Relaxed crystal structures

Ba2La2NbAs5 (I4/mmm), relaxed in r2SCAN:
{"group": "I4/mmm", "cell": {"a": 4.357, "c": 31.311}, "sites": [["Ba", "4e", 0, 0, 0.4029], ["La", "4e", 0, 0, 0.2004], ["Nb", "2a", 0, 0, 0], ["As", "2b", 0, 0, 0.5], ["As", "4e", 0, 0, 0.0812], ["As", "4e", 0, 0, 0.2971]]}

Ba2La2NbAs5 (C2), relaxed in r2SCAN:
{"group": "I2", "cell": {"a": 9.485, "b": 6.462, "c": 9.845, "beta": 87.96}, "sites": [["Nb", "2a", 0, 0.08, 0], ["As", "2a", 0, 0.4531, 0], ["As", "4c", 0.277, 0.026, 0.0797], ["As", "4c", -0.0965, 0.0106, 0.2532], ["Ba", "4c", 0.1938, 0.027, 0.4027], ["La", "4c", 0.4031, 0.0207, -0.1989]]}

Ba2La2NbAs5 (Pnma), relaxed in r2SCAN:
{"group": "Pnma", "cell": {"a": 9.206, "b": 4.443, "c": 30.434}, "sites": [["Nb", "4c", 0.8691, 0.25, 0.0742], ["As", "4c", -0.0093, 0.75, 0.0546], ["As", "4c", 0.6269, 0.25, 0.0462], ["As", "4c", 0.8481, 0.25, 0.1534], ["As", "4c", 0.3078, 0.25, 0.1442], ["As", "4c", 0.0818, 0.75, 0.2521], ["Ba", "4c", 0.2734, 0.25, 0.0295], ["Ba", "4c", 0.5746, 0.75, 0.1364], ["La", "4c", 0.0926, 0.75, 0.1538], ["La", "4c", 0.8383, 0.25, 0.2549]]}

Ba2La2NbAs5 (P-1), relaxed in r2SCAN:
{"group": "P-1", "cell": {"a": 7.848, "b": 8.777, "c": 10.135, "alpha": 78.84, "beta": 96.65, "gamma": 73.8}, "sites": [["Nb", "2i", 0.9726, 0.2184, 0.1435], ["As", "2i", 0.9214, 0.9718, 0.2918], ["As", "2i", 0.9361, 0.4043, 0.3178], ["As", "2i", 0.288, 0.1101, 0.14], ["As", "2i", 0.7595, 0.3203, 0.9278], ["As", "2i", 0.5137, 0.7334, 0.4808], ["La", "2i", 0.233, 0.0695, 0.4506], ["La", "2i", 0.2, 0.6046, 0.4001], ["Ba", "2i", 0.6454, 0.7804, 0.1733], ["Ba", "2i", 0.535, 0.3269, 0.2007]]}

Ba2La2NbAs5 (Pmc21), relaxed in r2SCAN:
{"group": "Pmc2_1", "cell": {"a": 4.458, "b": 61.164, "c": 9.073}, "sites": [["As", "2b", 0.5, 0.9957, 0.2001], ["Ba", "2a", 0, 0.0111, 0.4434], ["Nb", "2b", 0.5, 0.0344, 0.1458], ["As", "2a", 0, 0.0438, 0.0231], ["As", "2b", 0.5, 0.0523, 0.3832], ["Ba", "2b", 0.5, 0.0615, 0.7489], ["Ba", "2a", 0, 0.0878, 0.2676], ["As", "2a", 0, 0.097, 0.633], ["As", "2b", 0.5, 0.1053, 0.9934], ["Nb", "2a", 0, 0.1147, 0.8707], ["Ba", "2b", 0.5, 0.1383, 0.5731], ["As", "2a", 0, 0.1534, 0.8169], ["As", "2a", 0, 0.1451, 0.3172], ["Ba", "2b", 0.5, 0.1601, 0.0738], ["Nb", "2a", 0, 0.1839, 0.3696], ["As", "2b", 0.5, 0.1933, 0.4921], ["As", "2a", 0, 0.2014, 0.1307], ["Ba", "2a", 0, 0.21, 0.7697], ["Ba", "2b", 0.5, 0.2377, 0.2364], ["As", "2b", 0.5, 0.2469, 0.8803], ["As", "2a", 0, 0.2514, 0.5144], ["Nb", "2b", 0.5, 0.2612, 0.6362], ["As", "2b", 0.5, 0.3004, 0.66], ["As", "2b", 0.5, 0.2968, 0.199], ["Ba", "2a", 0, 0.2925, 0.934], ["La", "2a", 0, 0.3009, 0.4136], ["La", "2b", 0.5, 0.3505, 0.6804], ["La", "2b", 0.5, 0.3482, 0.1705], ["As", "2a", 0, 0.3497, 0.4297], ["As", "2a", 0, 0.3489, 0.9262], ["As", "2b", 0.5, 0.3999, 0.6778], ["As", "2b", 0.5, 0.399, 0.1782], ["La", "2a", 0, 0.3996, 0.426], ["La", "2a", 0, 0.3993, 0.9287], ["La", "2b", 0.5, 0.4499, 0.6779], ["La", "2b", 0.5, 0.4496, 0.1778], ["As", "2a", 0, 0.4498, 0.428], ["As", "2a", 0, 0.4496, 0.9284], ["As", "2b", 0.5, 0.5001, 0.6782], ["La", "2a", 0, 0.5, 0.428]]}

Ba2La2NbAs5 (P21/m), relaxed in r2SCAN:
{"group": "P2_1/m", "cell": {"a": 10.927, "b": 4.473, "c": 12.594, "beta": 99.31}, "sites": [["Nb", "2e", 0.8941, 0.25, 0.0756], ["As", "2e", 1.0109, 0.75, 0.1164], ["As", "2e", 0.6879, 0.25, 0.9676], ["As", "2e", 0.8098, 0.25, 0.255], ["As", "2e", 0.4783, 0.75, 0.3518], ["As", "2e", 0.843, 0.75, 0.55], ["Ba", "2e", 0.2758, 0.25, 0.2239], ["Ba", "2e", 0.3892, 0.25, 0.8597], ["La", "2e", 0.6518, 0.25, 0.4537], ["La", "2e", 0.0243, 0.25, 0.6437]]}

Ba2La2NbAs5 (P-1), relaxed in r2SCAN:
{"group": "P-1", "cell": {"a": 7.634, "b": 11.668, "c": 7.642, "alpha": 100.43, "beta": 101.77, "gamma": 110.71}, "sites": [["Nb", "2i", 0.2128, 0.1756, 0.0652], ["As", "2i", 0.1624, 0.9595, 0.8863], ["As", "2i", 0.3871, 0.1697, 0.4022], ["As", "2i", 0.0337, 0.2482, 0.7841], ["As", "2i", 0.5509, 0.3317, 0.0575], ["As", "2i", 0.2003, 0.4572, 0.3729], ["La", "2i", 0.8044, 0.3053, 0.404], ["La", "2i", 0.4071, 0.4022, 0.6985], ["Ba", "2i", 0.5891, 0.0978, 0.785], ["Ba", "1b", 0, 0, 0.5], ["Ba", "1c", 0, 0.5, 0]]}

Ba2La2NbAs5 (P21/m), relaxed in r2SCAN:
{"group": "P2_1/m", "cell": {"a": 8.136, "b": 8.421, "c": 9.81, "beta": 104.7}, "sites": [["Nb", "2e", 0.6011, 0.25, 0.3073], ["As", "4f", 0.5046, 0.0057, 0.1637], ["As", "2e", 0.4805, 0.25, 0.5076], ["As", "2e", 0.9105, 0.25, 0.395], ["As", "2a", 0, 0, 0], ["Ba", "4f", 0.202, -0.0022, 0.3602], ["La", "2e", 0.2677, 0.25, 0.9607], ["La", "2e", 0.7493, 0.25, 0.0256]]}

Ba2La2NbAs5 (P21/m), relaxed in r2SCAN:
{"group": "P2_1/m", "cell": {"a": 9.199, "b": 4.444, "c": 30.494, "beta": 93.01}, "sites": [["Nb", "2e", 0.1255, 0.25, 0.273], ["Nb", "2e", 0.3614, 0.75, 0.1242], ["As", "2e", 0.2441, 0.75, 0.2537], ["As", "2e", 0.8779, 0.25, 0.2455], ["As", "2e", 0.1177, 0.25, 0.3521], ["As", "2e", 0.5753, 0.25, 0.3446], ["As", "2e", 0.3659, 0.75, 0.4517], ["As", "2e", 0.8681, 0.75, 0.4482], ["As", "2e", 0.2433, 0.25, 0.144], ["As", "2e", 0.6081, 0.75, 0.1535], ["As", "2e", 0.3723, 0.75, 0.0452], ["As", "2e", 0.9143, 0.75, 0.0561], ["Ba", "2e", 0.5214, 0.25, 0.2289], ["Ba", "2e", 0.8399, 0.75, 0.3362], ["Ba", "2e", 0.966, 0.75, 0.1699], ["Ba", "2e", 0.6481, 0.25, 0.0661], ["La", "2e", 0.3627, 0.75, 0.3531], ["La", "2e", 0.1155, 0.25, 0.4526], ["La", "2e", 0.6218, 0.25, 0.4474], ["La", "2e", 0.1292, 0.25, 0.0438]]}

Sr2La2NbAs5 (Pmc21), no spin, relaxed in r2SCAN:
{"group": "Pmc2_1", "cell": {"a": 4.382, "b": 59.327, "c": 8.894}, "sites": [["As", "2b", 0.5, 0.9938, 0.2001], ["Sr", "2a", 0, 0.0097, 0.4418], ["Nb", "2b", 0.5, 0.0338, 0.1481], ["As", "2a", 0, 0.0439, 0.0191], ["As", "2b", 0.5, 0.0508, 0.395], ["Sr", "2b", 0.5, 0.0603, 0.7515], ["Sr", "2a", 0, 0.0849, 0.2808], ["As", "2a", 0, 0.0944, 0.6369], ["As", "2b", 0.5, 0.1013, 1.0133], ["Nb", "2a", 0, 0.1113, 0.8841], ["Sr", "2b", 0.5, 0.1356, 0.59], ["As", "2a", 0, 0.1512, 0.8324], ["As", "2a", 0, 0.1393, 0.3322], ["Sr", "2b", 0.5, 0.1548, 0.0906], ["Nb", "2a", 0, 0.1793, 0.3827], ["As", "2b", 0.5, 0.1892, 0.5122], ["As", "2a", 0, 0.1961, 0.1349], ["Sr", "2a", 0, 0.2046, 0.7832], ["Sr", "2b", 0.5, 0.2313, 0.2385], ["As", "2b", 0.5, 0.2399, 0.8925], ["As", "2a", 0, 0.2433, 0.5093], ["Nb", "2b", 0.5, 0.2531, 0.6402], ["As", "2b", 0.5, 0.2937, 0.6628], ["As", "2b", 0.5, 0.289, 0.1838], ["Sr", "2a", 0, 0.2865, 0.9287], ["La", "2a", 0, 0.2936, 0.4063], ["La", "2b", 0.5, 0.3449, 0.6721], ["La", "2b", 0.5, 0.3424, 0.162], ["As", "2a", 0, 0.3441, 0.4207], ["As", "2a", 0, 0.3432, 0.9187], ["As", "2b", 0.5, 0.3962, 0.6694], ["As", "2b", 0.5, 0.3952, 0.1697], ["La", "2a", 0, 0.3959, 0.4177], ["La", "2a", 0, 0.3955, 0.9203], ["La", "2b", 0.5, 0.448, 0.6696], ["La", "2b", 0.5, 0.4477, 0.1694], ["As", "2a", 0, 0.448, 0.4196], ["As", "2a", 0, 0.4478, 0.92], ["As", "2b", 0.5, 0.5001, 0.6698], ["La", "2a", 0, 0.5, 0.4196]]}

Sr2La2NbAs5 (P21/m), no spin, relaxed in r2SCAN:
{"group": "P2_1/m", "cell": {"a": 10.72, "b": 4.403, "c": 12.337, "beta": 99.41}, "sites": [["Nb", "2e", 0.8893, 0.25, 0.0732], ["As", "2e", 1.014, 0.75, 0.1181], ["As", "2e", 0.6771, 0.25, 0.9639], ["As", "2e", 0.8, 0.25, 0.2537], ["As", "2e", 0.4747, 0.75, 0.3429], ["As", "2e", 0.8403, 0.75, 0.5549], ["Sr", "2e", 0.2818, 0.25, 0.2246], ["Sr", "2e", 0.3894, 0.25, 0.8622], ["La", "2e", 0.6501, 0.25, 0.4527], ["La", "2e", 0.0272, 0.25, 0.645]]}

Ba2NbAs3 (Pnma), no spin, relaxed in r2SCAN:
{"group": "Pnma", "cell": {"a": 12.756, "b": 4.454, "c": 13.544}, "sites": [["Nb", "4c", 0.2531, 0.25, 0.1967], ["Ba", "4c", 0.166, 0.25, 0.4775], ["Ba", "4c", 0.5144, 0.25, 0.6699], ["As", "4c", 0.1424, 0.25, 0.053], ["As", "4c", 0.4328, 0.25, 0.1416], ["As", "4c", 0.2785, 0.25, 0.7855]]}

Ba2La2NbAs5 (P21/m), relaxed in r2SCAN:
{"group": "P2_1/m", "cell": {"a": 13.036, "b": 4.412, "c": 44.109, "beta": 82.29}, "sites": [["Nb", "2e", 0.3635, 0.25, 0.2532], ["Nb", "2e", 0.8514, 0.25, 0.2856], ["Nb", "2e", 0.7732, 0.75, 0.4394], ["Nb", "2e", 0.2877, 0.75, 0.4061], ["Ba", "2e", 0.2343, 0.25, 0.3386], ["Ba", "2e", 0.7801, 0.25, 0.204], ["Ba", "2e", 0.9034, 0.75, 0.3524], ["Ba", "2e", 0.3394, 0.75, 0.4927], ["Ba", "2e", 0.5591, 0.25, 0.3981], ["Ba", "2e", 0.0364, 0.25, 0.4477], ["Ba", "2e", 0.5802, 0.75, 0.2939], ["Ba", "2e", 0.0924, 0.75, 0.2359], ["As", "2e", 0.2892, 0.25, 0.207], ["As", "2e", 0.7214, 0.25, 0.33], ["As", "2e", 0.8624, 0.75, 0.4838], ["As", "2e", 0.4168, 0.75, 0.3617], ["As", "2e", 0.545, 0.25, 0.2338], ["As", "2e", 0.0227, 0.25, 0.3003], ["As", "2e", 0.5885, 0.75, 0.4561], ["As", "2e", 0.1178, 0.75, 0.3897], ["As", "2e", 0.307, 0.25, 0.434], ["As", "2e", 0.8178, 0.25, 0.4115], ["As", "2e", 0.8285, 0.75, 0.2583], ["As", "2e", 0.3181, 0.75, 0.2798], ["La", "2e", 0.4917, 0.75, 0.1817], ["La", "2e", 0.2302, 0.25, 0.1457], ["La", "2e", 0.9647, 0.75, 0.1333], ["La", "2e", 0.6988, 0.25, 0.1086], ["La", "2e", 0.4364, 0.75, 0.0824], ["La", "2e", 0.1639, 0.25, 0.0565], ["La", "2e", 0.8997, 0.75, 0.0373], ["La", "2e", 0.6335, 0.25, 0.0125], ["As", "2e", 0.0193, 0.25, 0.177], ["As", "2e", 0.7215, 0.75, 0.1547], ["As", "2e", 0.4662, 0.25, 0.1322], ["As", "2e", 0.1995, 0.75, 0.1033], ["As", "2e", 0.9334, 0.25, 0.0839], ["As", "2e", 0.6663, 0.75, 0.0595], ["As", "2e", 0.4001, 0.25, 0.0357], ["As", "2e", 0.1326, 0.75, 0.0106]]}
